Relaxed structures: F-43m HoNiSb(110) on Pm-3m SrTiO3(110)

3 cells of HoNiSb(110) on 4 of SrTiO3(110), with [1-1-2] along [001]; the film is strained by +1.6% and +1.6% in the plane and −1.0% along its normal. The learned potential PET-MAD placed the film on the substrate, for up to three pairs of terminations. DFT then relaxed up to 6 Å on each side of the interface, with the rest of the substrate held and the rest of the film rigid, and the same atoms of each slab alone.

The interface (30 Ho, 30 Ni, 84 O, 30 Sb, 28 Sr and 28 Ti atoms), relaxed in r2SCAN+rVV10:
230
Lattice="7.804 0 0 0 11.0365 0 0 0 53.76" pbc="T T F"
O 1.954 4.438 6.657
O 5.856 4.438 6.657
O 1.954 9.956 6.657
O 5.856 9.956 6.657
O 0.002 2.602 7.563
O 3.904 2.602 7.563
O 0.002 8.12 7.563
O 3.904 8.12 7.563
Sr 0.002 0.075 7.739
Sr 3.904 0.075 7.739
Ti 1.952 3.034 7.686
Ti 5.854 3.034 7.686
Sr 0.002 5.593 7.739
Sr 3.904 5.593 7.739
Ti 1.952 8.552 7.686
Ti 5.854 8.552 7.686
O 1.952 1.203 8.976
O 5.854 1.203 8.976
O 1.952 6.721 8.976
O 5.854 6.721 8.976
O 1.951 3.964 9.236
O 5.853 3.964 9.236
O 1.951 9.482 9.236
O 5.853 9.482 9.236
Ti 1.953 0.065 10.463
Ti 5.855 0.065 10.463
Sr 0.001 2.793 10.51
Sr 3.903 2.793 10.51
O 0 5.502 10.471
O 3.902 5.502 10.471
Ti 1.953 5.583 10.463
Ti 5.855 5.583 10.463
Sr 0.001 8.312 10.51
Sr 3.903 8.312 10.51
O 0 11.02 10.471
O 3.902 11.02 10.471
O 1.951 1.38 11.856
O 5.853 1.38 11.856
O 1.951 4.139 11.856
O 5.853 4.139 11.856
O 1.951 6.898 11.856
O 5.853 6.898 11.856
O 1.951 9.657 11.856
O 5.853 9.657 11.856
Sr 0 0 13.236
Sr 3.902 0 13.236
O 0 2.759 13.236
Ti 1.951 2.759 13.236
O 3.902 2.759 13.236
Ti 5.853 2.759 13.236
Sr 0 5.518 13.236
Sr 3.902 5.518 13.236
O 0 8.277 13.236
Ti 1.951 8.277 13.236
O 3.902 8.277 13.236
Ti 5.853 8.277 13.236
O 1.951 1.38 14.615
O 5.853 1.38 14.615
O 1.951 4.139 14.615
O 5.853 4.139 14.615
O 1.951 6.898 14.615
O 5.853 6.898 14.615
O 1.951 9.657 14.615
O 5.853 9.657 14.615
O 0 0 15.995
Ti 1.951 0 15.995
O 3.902 0 15.995
Ti 5.853 0 15.995
Sr 0 2.759 15.995
Sr 3.902 2.759 15.995
O 0 5.518 15.995
Ti 1.951 5.518 15.995
O 3.902 5.518 15.995
Ti 5.853 5.518 15.995
Sr 0 8.277 15.995
Sr 3.902 8.277 15.995
O 1.951 1.38 17.374
O 5.853 1.38 17.374
O 1.951 4.139 17.374
O 5.853 4.139 17.374
O 1.951 6.898 17.374
O 5.853 6.898 17.374
O 1.951 9.657 17.374
O 5.853 9.657 17.374
Sr 0 0 18.754
Sr 3.902 0 18.754
O 0 2.759 18.754
Ti 1.951 2.759 18.754
O 3.902 2.759 18.754
Ti 5.853 2.759 18.754
Sr 0 5.518 18.754
Sr 3.902 5.518 18.754
O 0 8.277 18.754
Ti 1.951 8.277 18.754
O 3.902 8.277 18.754
Ti 5.853 8.277 18.754
O 5.883 1.367 20.12
O 1.926 4.167 20.136
O 5.827 9.673 20.106
O 1.929 1.409 20.2
O 5.883 4.117 20.23
O 2.001 6.898 20.176
O 5.798 6.915 20.23
O 1.971 9.643 20.19
Sr 7.792 2.746 21.438
Ti 5.857 11.018 21.418
O 3.911 0.094 21.52
Sr 3.885 2.764 21.457
Ti 1.958 5.524 21.474
Sr 0.018 8.286 21.475
Sr 3.908 8.279 21.494
O 7.799 10.951 21.524
Ti 1.956 0.006 21.554
O 3.893 5.374 21.619
Ti 5.853 5.537 21.591
O 0.003 5.654 21.562
O 1.697 4.051 22.849
O 5.782 9.605 22.806
O 5.932 1.389 22.861
O 1.807 1.309 23.034
O 2.121 6.848 22.983
O 2.107 9.679 23.006
O 6.009 4.175 23.113
O 5.745 6.832 23.08
Sr 3.964 0.053 24.13
O 3.824 2.794 24.077
O 0.07 8.299 24.087
Ti 5.816 2.608 24.222
Ti 1.93 2.892 24.237
Sr 0.058 5.594 24.192
Sr 7.768 10.965 24.151
Sr 3.908 5.527 24.318
Ti 2.017 8.202 24.296
Ti 5.949 8.437 24.271
O 3.982 8.377 24.643
O 7.714 2.558 24.759
O 1.867 4.21 25.499
O 5.954 9.787 25.485
O 5.56 1.351 25.584
O 2.037 6.926 25.665
Ho 4.462 9.142 26.928
Ho 7.138 1.94 26.956
Ni 1.77 8.339 27.034
Sb 1.905 11.004 27.027
Ni 4.39 1.022 27.217
Ho 1.754 5.461 27.24
Sb 6.917 7.217 27.167
Sb 4.515 3.676 27.353
Ni 6.875 4.634 27.475
Sb 5.699 0.015 29.245
Ho 0.461 9.205 29.245
Ni 0.476 0.906 29.322
Ho 3.072 1.824 29.349
Sb 3.068 7.416 29.317
Ni 5.649 8.318 29.31
Sb 0.491 3.625 29.395
Ni 3.098 4.602 29.431
Ho 5.632 5.584 29.483
Ni 4.397 0.908 31.531
Ho 6.973 1.812 31.519
Ho 1.774 5.545 31.538
Sb 7 7.401 31.54
Ni 1.779 8.301 31.513
Ho 4.38 9.222 31.507
Sb 1.772 11.02 31.517
Sb 4.384 3.658 31.572
Ni 7.01 4.574 31.578
Sb 5.69 0 33.719
Ni 0.489 0.918 33.72
Ho 3.076 1.847 33.72
Sb 0.487 3.679 33.719
Ni 3.091 4.597 33.72
Ho 5.678 5.525 33.72
Sb 3.089 7.358 33.719
Ni 5.692 8.275 33.72
Ho 0.475 9.204 33.72
Sb 1.788 0 35.915
Ni 4.391 0.918 35.917
Ho 6.978 1.847 35.917
Sb 4.389 3.679 35.915
Ni 6.993 4.597 35.917
Ho 1.776 5.525 35.917
Sb 6.991 7.358 35.915
Ni 1.79 8.275 35.917
Ho 4.377 9.204 35.917
Sb 5.69 0 38.112
Ni 0.489 0.918 38.113
Ho 3.076 1.847 38.113
Sb 0.487 3.679 38.112
Ni 3.091 4.597 38.113
Ho 5.678 5.525 38.113
Sb 3.089 7.358 38.112
Ni 5.692 8.275 38.113
Ho 0.475 9.204 38.113
Sb 1.788 0 40.308
Ni 4.391 0.918 40.31
Ho 6.978 1.847 40.31
Sb 4.389 3.679 40.308
Ni 6.993 4.597 40.31
Ho 1.776 5.525 40.31
Sb 6.991 7.358 40.308
Ni 1.79 8.275 40.31
Ho 4.377 9.204 40.31
Sb 5.69 0 42.505
Ni 0.489 0.918 42.506
Ho 3.076 1.847 42.506
Sb 0.487 3.679 42.505
Ni 3.091 4.597 42.506
Ho 5.678 5.525 42.506
Sb 3.089 7.358 42.505
Ni 5.692 8.275 42.506
Ho 0.475 9.204 42.506
Ni 4.37 0.931 44.728
Ho 6.974 1.849 44.721
Sb 4.395 3.673 44.742
Ni 6.971 4.61 44.728
Ho 1.772 5.528 44.721
Sb 6.996 7.352 44.742
Ni 1.769 8.289 44.728
Ho 4.373 9.207 44.721
Sb 1.794 11.031 44.742
Ni 0.433 0.951 46.763
Ni 3.034 4.63 46.763
Ni 5.635 8.309 46.763
Ho 3.11 1.821 46.952
Sb 0.535 3.641 47.008
Ho 5.711 5.5 46.952
Sb 3.136 7.32 47.008
Ho 0.508 9.178 46.952
Sb 5.737 10.999 47.008

The strained slab of F-43m HoNiSb(110) alone (30 Ho, 30 Ni and 30 Sb atoms), relaxed in r2SCAN+rVV10:
90
Lattice="7.804 0 0 0 11.0365 0 0 0 33.6" pbc="T T F"
Sb 4.421 3.663 6.874
Sb 7.022 7.342 6.874
Sb 1.819 11.021 6.874
Ho 6.99 1.846 6.975
Ho 1.787 5.524 6.975
Ho 4.388 9.204 6.975
Ni 4.371 0.938 7.153
Ni 6.973 4.617 7.153
Ni 1.77 8.296 7.153
Ni 0.438 0.966 9.129
Ho 3.074 1.857 9.123
Sb 0.502 3.675 9.12
Ni 3.039 4.645 9.129
Ho 5.676 5.536 9.123
Sb 3.103 7.354 9.12
Ni 5.64 8.323 9.13
Ho 0.473 9.215 9.123
Sb 5.704 11.033 9.12
Sb 1.782 0.012 11.322
Ni 4.403 0.921 11.33
Ho 6.974 1.861 11.32
Sb 4.383 3.691 11.322
Ni 7.005 4.6 11.33
Ho 1.771 5.54 11.32
Sb 6.985 7.37 11.322
Ni 1.802 8.278 11.33
Ho 4.372 9.219 11.32
Sb 5.693 0.008 13.508
Ni 0.493 0.926 13.509
Ho 3.08 1.854 13.509
Sb 0.491 3.687 13.508
Ni 3.094 4.604 13.509
Ho 5.681 5.533 13.509
Sb 3.092 7.365 13.508
Ni 5.696 8.283 13.509
Ho 0.479 9.212 13.509
Sb 1.791 0.008 15.705
Ni 4.395 0.926 15.706
Ho 6.982 1.854 15.706
Sb 4.393 3.687 15.705
Ni 6.996 4.604 15.706
Ho 1.779 5.533 15.706
Sb 6.994 7.365 15.705
Ni 1.794 8.283 15.706
Ho 4.381 9.212 15.706
Sb 5.693 0.008 17.901
Ni 0.493 0.926 17.902
Ho 3.08 1.854 17.902
Sb 0.491 3.687 17.901
Ni 3.094 4.604 17.902
Ho 5.681 5.533 17.902
Sb 3.092 7.365 17.901
Ni 5.696 8.283 17.902
Ho 0.479 9.212 17.902
Sb 1.791 0.008 20.098
Ni 4.395 0.926 20.099
Ho 6.982 1.854 20.099
Sb 4.393 3.687 20.098
Ni 6.996 4.604 20.099
Ho 1.779 5.533 20.099
Sb 6.994 7.365 20.098
Ni 1.794 8.283 20.099
Ho 4.381 9.212 20.099
Sb 5.693 0.008 22.294
Ni 0.493 0.926 22.296
Ho 3.08 1.854 22.296
Sb 0.491 3.687 22.294
Ni 3.094 4.604 22.296
Ho 5.681 5.533 22.296
Sb 3.092 7.365 22.294
Ni 5.696 8.283 22.296
Ho 0.479 9.212 22.296
Sb 1.797 0.002 24.531
Ni 4.374 0.939 24.517
Ho 6.978 1.857 24.511
Sb 4.399 3.681 24.531
Ni 6.975 4.618 24.517
Ho 1.775 5.536 24.511
Sb 7 7.359 24.531
Ni 1.772 8.296 24.517
Ho 4.376 9.215 24.511
Ni 0.436 0.959 26.552
Ni 3.038 4.638 26.552
Ni 5.639 8.317 26.552
Ho 3.113 1.829 26.741
Ho 5.715 5.507 26.741
Ho 0.512 9.186 26.741
Sb 0.538 3.649 26.797
Sb 3.14 7.327 26.797
Sb 5.741 11.006 26.797
